Computed properties of Y2Cu4Pb5 (I4/mmm)

This crystal was built from Y2Cu4Sb5 (I4/mmm; itself a constructed crystal) by replacing Sb by Pb.

How was it computed?
Our DFT code relaxed the cell in r2SCAN, with our DFT code's soft PAW datasets, plane waves to 500 eV, Gaussian smearing of 0.1 eV. A copy was also relaxed with the hybrid HSE06 (our DFT code) and PBEsol (our DFT code).

Computing times, on virtual CPUs of a shared AMD EPYC server
Method | k-points | One run
r2SCAN (our DFT code) | 8×8×8 | 2.8 min on 1 CPU
r2SCAN (VASP) | 8×8×8 | not given
PBEsol (our DFT code) | 8×8×8 | 98 s on 1 CPU
r2SCAN+rVV10 (our DFT code) | 8×8×8 | 40 s on 2 CPUs
HSE06 (our DFT code) | 8×8×8 | 56 s on 16 CPUs
One run is the wall time to compute the 11-atom cell from scratch, at fixed geometry with those k-points, plus any analysis of its bands, orbitals and charges, which differs between methods.

A machine-learned potential finds that this structure, once disturbed, distorts and gains at least 7 meV per atom. HSE06 tends to make a metal's bands too wide and its moments too large, so a GGA is often nearer to measurement. The density of states is a broadened average over interpolated bands, and can be 20% or more from the value at the Fermi level itself.

What does the calculation predict?
Property | r2SCAN | HSE06 | PBEsol
Formation energy (eV/atom) | −0.142 | −0.183 | −0.102
Volume per atom (Å³) | 22.66 | 22.86 | 22.00
Density of states within 0.4 eV of E_F (states/eV per atom) | 0.45 | 0.39 | 0.47
Highest phonon at Γ (cm⁻¹) | n/a | n/a | 183

It has no band gap in r2SCAN. It has none in HSE06 either.

What is known of its stability?
At 0 K, PBEsol finds it unstable against strain.

Where are the atoms?
The crystal is tetragonal (I4/mmm). Its primitive cell in fractional coordinates:
a, b, c = 4.519, 4.519, 12.617 Å; α, β, γ = 100.32°, 79.68°, 90°
Cu 0.5582 0.9418 0.8837
Cu 0.4418 0.0582 0.1163
Cu 0.0582 0.4418 0.8837
Cu 0.9418 0.5582 0.1163
Y 0.1425 0.8575 0.715
Y 0.8575 0.1425 0.285
Pb 0 0 0
Pb 0.75 0.75 0.5
Pb 0.25 0.25 0.5
Pb 0.3759 0.6241 0.2483
Pb 0.6241 0.3759 0.7517